Relaxed structures: LuBiO4

Films of LuBiO4 were cut with (001) or (100) faces. Each has the bulk's composition, and bare surfaces. Indices refer to the conventional cell of the ordered crystal (P21/c). The in-plane lattice was held at the bulk's, and all atoms relaxed.

The (001) surface of LuBiO4 (P21/c), 7.6 Å film, relaxed in r2SCAN (VASP):
24
Lattice="7.6764 0 0 0 5.3856 0 0 0 19.3681" pbc="T T F"
O 5.442 2.091 6.371
O 1.098 5.265 6.746
Lu 6.61 3.813 7.015
O 4.366 4.742 7.147
O 0.727 2.672 7.238
Bi 2.44 3.896 7.389
Bi 4.93 1.25 8.143
O 3.005 2.07 8.275
O 6.648 0.037 8.464
Lu 0.841 1.142 8.782
O 6.098 2.814 8.915
O 2.264 4.853 9.225
O 4.688 0.533 10.143
O 0.855 2.571 10.453
Lu 6.111 4.243 10.586
O 0.305 5.348 10.904
O 3.948 3.316 11.093
Bi 2.022 4.136 11.225
Bi 4.513 1.49 11.979
O 6.226 2.713 12.13
O 2.587 0.643 12.221
Lu 0.342 1.573 12.353
O 5.854 0.121 12.622
O 1.511 3.295 12.997

The (001) surface of LuBiO4 (P21/c), 7.6 Å film, relaxed in PBEsol (VASP):
24
Lattice="7.6201 0 0 0 5.3649 0 0 0 19.3681" pbc="T T F"
O 5.344 2.104 6.386
O 1.017 5.228 6.754
Lu 6.555 3.789 7.02
O 4.335 4.72 7.128
O 0.709 2.621 7.182
Bi 2.401 3.879 7.371
Bi 4.861 1.235 8.161
O 2.94 2.067 8.323
O 6.583 0.004 8.475
Lu 0.79 1.159 8.784
O 6.109 2.759 8.918
O 2.237 4.865 9.199
O 4.665 0.5 10.169
O 0.793 2.606 10.45
Lu 6.112 4.206 10.585
O 0.319 5.361 10.893
O 3.962 3.298 11.045
Bi 2.041 4.13 11.207
Bi 4.501 1.486 11.997
O 2.567 0.645 12.24
O 6.192 2.743 12.186
Lu 0.347 1.576 12.348
O 5.884 0.137 12.614
O 1.557 3.261 12.982

The (100) surface of LuBiO4 (P21/c), 7.6 Å film, relaxed in r2SCAN (VASP):
24
Lattice="5.3856 0 0 0 7.665 0 0 0 19.0026" pbc="T T F"
O 2.67 1.22 6.494
O 0.023 5.053 6.494
O 0.169 0.766 7.02
Lu 1.259 2.827 6.998
O 2.524 4.598 7.02
Lu 1.433 6.659 6.998
Bi 3.897 1.132 8.174
O 4.878 3.011 8.25
Bi 4.181 4.965 8.174
O 3.201 6.844 8.25
O 2.141 2.199 8.932
O 0.552 6.031 8.932
O 4.833 0.914 10.07
O 3.245 4.747 10.07
O 2.185 0.102 10.753
Bi 1.204 1.981 10.829
O 0.508 3.935 10.753
Bi 1.489 5.813 10.829
Lu 3.952 0.286 12.005
O 2.862 2.347 11.983
Lu 4.126 4.119 12.005
O 5.217 6.18 11.983
O 5.363 1.893 12.508
O 2.716 5.726 12.508

The (100) surface of LuBiO4 (P21/c), 7.6 Å film, relaxed in PBEsol (VASP):
24
Lattice="5.3649 0 0 0 7.6398 0 0 0 19.0026" pbc="T T F"
O 2.641 1.181 6.49
O 0.042 5.001 6.49
O 0.169 0.752 7.013
Lu 1.258 2.803 6.996
O 2.514 4.572 7.013
Lu 1.425 6.622 6.996
Bi 3.876 1.106 8.179
Bi 4.172 4.926 8.179
O 4.887 2.976 8.268
O 3.161 6.796 8.268
O 2.142 2.21 8.918
O 0.541 6.03 8.918
O 4.824 0.892 10.085
O 3.223 4.712 10.085
O 2.204 0.127 10.735
O 0.478 3.947 10.735
Bi 1.193 1.997 10.824
Bi 1.489 5.816 10.824
Lu 3.94 0.3 12.007
O 2.851 2.351 11.99
Lu 4.107 4.12 12.007
O 5.196 6.171 11.99
O 5.323 1.922 12.513
O 2.724 5.742 12.513
